Relaxed surfaces of Bi6ZrO12 (R-3)

Miller indices refer to the conventional cell with roughly a = 10.3 Å, c = 9.7 Å. A slab's termination, or an adsorbate's site, needn't be the most stable one. Unless it was free, the lattice is the bulk crystal's, which may come from another functional.

A (10-10) slab (24 Bi, 48 O and 4 Zr atoms, net moment 3.5 μB), relaxed in r2SCAN with the first 28 atoms held:
76
Lattice="9.6109 0 0 0 10.2374 0 0 0 28.2358" pbc="T T F"
Bi 3.221 5.918 11.87
Bi 0.017 7.945 12.24
O 2.732 8.326 12.305
O 7.535 8.496 12.29
Zr 6.407 0 12.64
O 5.279 1.741 12.99
O 0.471 1.911 12.975
Bi 3.187 2.292 13.04
Bi 9.594 4.319 13.411
O 6.879 4.453 13.773
Bi 6.424 6.611 13.81
O 2.076 4.551 13.913
O 5.279 9.064 13.973
O 9.139 6.364 14.108
O 0.471 8.992 14.128
O 7.535 0.568 14.323
O 4.331 6.292 14.262
Bi 3.187 8.745 14.425
O 2.732 0.666 14.463
Bi 0.017 0.8 14.825
Bi 6.424 2.827 15.196
O 4.331 3.377 15.246
O 9.139 3.208 15.261
Zr 3.204 5.119 15.596
O 2.076 6.86 15.945
O 6.879 7.03 15.93
Bi 9.594 7.411 15.995
Bi 6.39 9.438 16.366
Bi 6.621 4.359 7.778
O 3.825 4.594 7.95
Bi 3.272 6.573 7.982
O 1.272 6.293 8.406
O 6.229 6.278 8.353
O 8.484 4.329 8.732
O 5.788 3.271 9.372
Bi 3.479 3.114 9.454
Zr 0.207 5.35 9.793
O 3.724 7.04 9.986
Bi 6.526 7.41 10.147
O 1.954 4.339 10.337
O 8.652 6.943 10.434
Bi 3.166 9.449 10.564
Bi 9.594 1.467 10.948
O 0.509 9.569 11.092
O 5.155 9.619 11.133
O 2.709 1.212 11.279
O 7.605 1.205 11.447
O 8.934 3.928 11.371
Bi 6.417 3.545 11.502
O 4.186 3.708 11.452
O 6.012 5.872 11.5
O 1.007 6.194 11.79
O 8.604 9.162 16.446
Bi 3.194 1.574 16.734
O 3.599 9.484 16.735
O 5.425 1.411 16.784
O 2.006 3.914 16.789
O 0.676 1.191 16.865
O 6.902 3.907 16.957
O 4.456 5.737 17.102
O 9.102 5.787 17.144
Bi 0.017 3.652 17.287
Bi 6.445 5.907 17.672
O 0.959 8.414 17.802
O 7.657 0.78 17.899
Bi 3.085 7.946 18.089
O 5.887 8.316 18.25
Zr 9.404 10.006 18.443
Bi 6.131 2.004 18.782
O 3.823 1.848 18.863
O 1.127 0.79 19.503
O 8.339 9.063 19.83
O 3.382 9.079 19.882
O 5.786 0.525 20.286
Bi 6.339 8.783 20.253
Bi 2.99 0.76 20.458

A (11-20) slab (12 Bi, 24 O and 2 Zr atoms, net moment 3.4 μB), relaxed in r2SCAN with the first 18 atoms held:
38
Lattice="6.7229 0 0 -2.1431 8.4495 0 0 0 24.7029" pbc="T T F"
O 2.017 0.19 10.36
O 4.431 4.35 10.458
Bi 3.456 1.79 10.592
O 6.088 1.627 10.966
O 1.521 5.927 11.038
Bi -0.035 3.682 11.284
O 4.35 7.291 11.533
O 2.046 3.071 11.703
Bi 3.397 5.427 12.084
Bi 0.112 7.247 12.619
O 3.606 1.153 13
O -0.842 5.383 13.169
Bi 5.686 0.543 13.418
O -0.437 2.598 13.737
O 1.987 6.747 13.665
Bi 2.196 2.434 14.111
O -0.922 8.324 14.245
O 3.634 4.035 14.343
Bi 1.281 3.087 7.678
O 2.513 5.41 8.089
O 0.422 1.285 8.169
Bi 4.493 4.766 8.344
O 3.065 2.67 8.667
O -1.643 6.723 8.794
Bi 1.166 6.756 9.07
O 0.181 4.08 9.178
O 2.501 8.371 9.459
Zr -0.006 0.031 9.642
Zr 5.658 4.194 15.061
O 1.008 4.304 15.244
O 5.47 0.145 15.525
Bi 2.342 5.918 15.633
O 5.151 5.951 15.909
O 2.587 1.555 16.036
Bi -0.985 7.909 16.358
O 5.229 2.94 16.534
O 0.995 7.264 16.614
Bi 4.37 1.138 17.025

A (21-31) slab (24 Bi, 48 O and 4 Zr atoms), relaxed in r2SCAN with the first 32 atoms held:
76
Lattice="6.7229 0 0 3.2147 13.6689 0 0 0 26.724" pbc="T T F"
O 4.189 4.271 11.158
O 1.509 5.887 11.301
O 4.16 7.446 11.325
Bi 5.54 1.944 11.687
Bi 5.599 5.875 11.709
Bi 2.108 3.862 11.775
Zr 2.143 7.835 11.78
Bi 8.901 11.808 11.785
Bi 2.255 0.057 11.873
Bi 5.41 9.794 11.851
O 6.849 8.223 12.235
O 2.778 9.783 12.259
O 6.82 11.398 12.402
O 3.664 1.872 12.845
O 6.574 3.552 12.792
O 6.493 0.422 12.896
O 2.373 7.413 13.828
O 2.292 4.283 13.932
O 5.202 5.962 13.879
O 5.26 10.105 14.322
O 9.303 11.721 14.465
O 5.232 13.281 14.489
Zr 0 0 14.944
Bi 6.758 3.973 14.949
Bi 6.611 7.778 14.851
Bi 3.18 9.696 14.939
Bi 6.67 11.709 14.873
Bi 3.267 1.96 15.015
Bi 3.326 5.891 15.037
O 4.706 0.388 15.399
O 0.635 1.948 15.423
O 4.677 3.564 15.566
O 6.879 7.557 7.627
O 3.764 9.987 7.769
O 6.196 12.088 8.093
O 2.975 1.858 8.215
O 3.096 6.096 8.162
O 3.662 13.627 8.183
Bi 4.316 0.145 8.44
Bi 7.825 9.791 8.392
Bi 4.871 7.864 8.639
O 5.741 2.42 8.72
Bi 4.262 11.708 8.706
Zr 0.943 1.891 8.753
Bi 3.999 3.92 8.799
Bi 7.929 6.197 8.909
O 1.6 4.013 9.025
O 5.888 5.861 9.308
O 8.845 11.358 9.542
O 5.996 9.55 9.589
O 8.558 8.164 9.678
O 4.037 0.16 10.501
O 1.179 1.533 10.629
O 4.521 12.02 10.709
O 7.56 9.483 16.015
O 7.687 6.302 16.095
O 4.829 7.674 16.223
O 3.523 13.339 17.046
O 6.084 11.954 17.135
O 3.235 10.145 17.182
O 2.978 1.973 17.416
O 7.266 3.822 17.699
Bi 0.937 1.638 17.815
Bi 4.867 3.914 17.925
O 3.125 5.415 18.004
Zr 7.923 5.944 17.971
Bi 7.818 9.796 18.018
Bi 7.21 13.64 18.085
Bi 4.55 7.69 18.284
Bi 4.255 11.713 18.332
O 5.891 5.976 18.509
O 8.419 7.877 18.541
O 5.77 1.739 18.562
O 5.884 9.416 18.631
O 8.317 11.516 18.955
O 1.987 0.278 19.097

A (0001) slab (24 Bi, 48 O and 4 Zr atoms, net moment 1.5 μB), relaxed in r2SCAN with the first 32 atoms held:
76
Lattice="10.2374 0 0 5.1187 8.8658 0 0 0 26.8665" pbc="T T F"
O 6.364 1.468 11.36
O 3.208 2.62 11.36
O 5.784 4.778 11.36
Bi 4.319 0.77 11.814
Bi 11.037 2.185 11.849
Bi 7.411 3.355 11.814
Bi 3.626 4.74 11.814
Zr 10.237 5.911 11.831
Bi 6.611 7.081 11.849
Bi 13.064 8.466 11.849
O 1.911 0.335 12.303
O 8.992 1.488 12.303
O 4.453 7.043 12.303
O 11.411 4.577 12.959
O 8.496 5.561 12.959
O 10.805 7.594 12.959
O 4.551 1.272 13.907
O 6.86 3.305 13.907
O 3.945 4.288 13.907
O 10.903 1.822 14.564
O 6.364 7.378 14.564
O 13.445 8.531 14.564
Bi 2.292 0.4 15.018
Bi 8.745 1.785 15.018
Zr 5.119 2.955 15.035
Bi 4.319 6.681 15.018
Bi 11.73 4.125 15.052
Bi 7.945 5.511 15.052
Bi 11.037 8.096 15.052
O 9.572 4.088 15.506
O 12.148 6.245 15.506
O 8.992 7.398 15.506
O 1.796 0.5 7.55
O 8.906 1.305 7.55
O 4.654 7.06 7.55
O 11.45 4.461 8.127
O 8.376 5.585 8.127
O 10.886 7.686 8.127
Zr 0 0 8.341
Bi 7.052 1.127 8.636
Bi 2.569 2.195 8.636
Bi 9.414 3.821 8.622
Bi 5.735 5.544 8.636
Bi 12.459 6.242 8.622
Bi 8.84 7.669 8.622
O 4.015 0.83 9.416
O 7.511 3.062 9.416
O 3.83 4.974 9.416
O 11.002 1.653 9.689
O 6.168 7.377 9.689
O 13.542 8.702 9.689
O 9.737 4.226 10.666
O 11.947 6.319 10.666
O 9.029 7.187 10.666
O 6.327 1.679 16.201
O 3.409 2.547 16.201
O 5.62 4.64 16.201
O 1.814 0.164 17.177
O 9.188 1.489 17.177
O 4.354 7.213 17.177
O 11.526 3.892 17.45
O 7.845 5.804 17.45
O 11.341 8.036 17.45
Bi 6.516 1.197 18.245
Bi 2.897 2.624 18.245
Bi 9.621 3.322 18.23
Bi 5.942 5.045 18.245
Bi 12.787 6.671 18.23
Bi 8.304 7.739 18.23
Zr 0 0 18.526
O 4.47 1.18 18.74
O 6.98 3.281 18.74
O 3.906 4.405 18.74
O 10.702 1.806 19.316
O 6.45 7.561 19.316
O 13.56 8.366 19.316
